Relaxed structures: SrHfMoO6

One point defect at a time was put into SrHfMoO6: O vacancy; Sr vacancy; Li interstitial. The perfect cell has 36 atoms. Its lattice was held, and the atoms relaxed.

A neutral O vacancy in SrHfMoO6 (F-43m), 36-atom cell, spin-polarized, relaxed in PBE (VASP):
35
Lattice="0 0 7.9875 7.9875 0 0 0 7.9875 0" pbc="T T T"
O 1.925 0.016 0.034
Mo 3.906 3.994 0.026
Hf 3.985 7.972 0.02
O 3.975 2.062 0.093
O 5.836 3.995 0.14
O 7.983 6.078 0.085
Sr 5.972 1.874 1.838
Sr 1.94 6.061 1.886
O 7.966 0.128 1.951
O 0.154 3.941 2.044
O 3.651 4.098 1.976
O 4.061 7.925 2.077
O 6.043 3.76 3.641
O 3.876 1.943 3.95
O 0.191 5.869 3.905
Hf 0.083 0.036 3.999
Mo 4.031 0 4
O 5.989 0.109 4.021
Hf 4.139 3.977 3.974
Mo 7.85 3.999 3.982
O 2.125 7.875 3.953
O 4.134 6.023 4.086
O 0.431 2.204 4.179
O 3.99 0.056 5.935
O 7.723 4.164 5.905
O 3.966 3.924 6
O 0.039 7.927 6.049
Sr 2.091 1.902 6.138
Sr 5.943 6.098 6.119
O 2.004 3.952 7.808
O 7.939 1.934 7.897
O 3.943 5.914 7.933
Mo 7.984 0.013 7.978
Hf 7.926 4.002 7.984
O 6.048 7.963 7.96

A neutral Sr vacancy in SrHfMoO6 (F-43m), 36-atom cell, spin-polarized, relaxed in PBE (VASP):
{"group": "P-43m", "cell": {"a": 7.987}, "sites": [["Hf", "4e", 0.2473, 0.2473, 0.2473], ["Mo", "4e", 0.258, 0.258, 0.742], ["O", "12i", 0.0079, 0.2481, 0.7519], ["O", "12i", 0.2419, 0.2419, 0.5112], ["Sr", "3d", 0, 0, 0.5]]}

A neutral Li interstitial in SrHfMoO6 (F-43m), 36-atom cell, spin-polarized, relaxed in PBE (VASP):
37
Lattice="0 0 7.9875 7.9875 0 0 0 7.9875 0" pbc="T T T"
O 0.067 6.064 0.006
Hf 3.986 0.012 0.105
O 4.061 2.074 0.1
O 2.065 3.908 0.057
Hf 0.003 3.985 0.094
Mo 4.002 4.004 0.093
O 5.923 4.076 0.102
O 3.914 5.936 0.103
Mo 7.967 7.979 0.11
O 1.922 0.091 0.235
O 7.901 1.935 0.211
O 3.957 4 2.022
Sr 2.001 5.963 2.018
O 7.847 7.918 2.019
Sr 6.007 2.004 2.065
O 4.104 0.067 2.153
O 0.048 4.106 2.152
Li 2.052 1.712 2.858
O 2.046 7.825 3.83
O 0.317 2.048 3.935
O 3.658 1.958 4.047
O 6.081 3.755 4.019
Hf 0.014 0.003 4.122
Mo 0.003 4.035 4.086
Hf 4.001 3.977 4.094
O 1.931 4.219 4.057
O 4.199 6.086 4.114
Mo 4.036 7.953 4.106
O 5.894 0.252 4.165
O 7.753 5.923 4.218
O 3.835 0.036 5.982
O 7.983 3.884 5.993
O 4.034 4.017 6.146
O 0.139 0.116 6.154
Sr 1.989 2.021 6.166
Sr 5.99 5.94 6.175
O 6.054 7.906 7.916
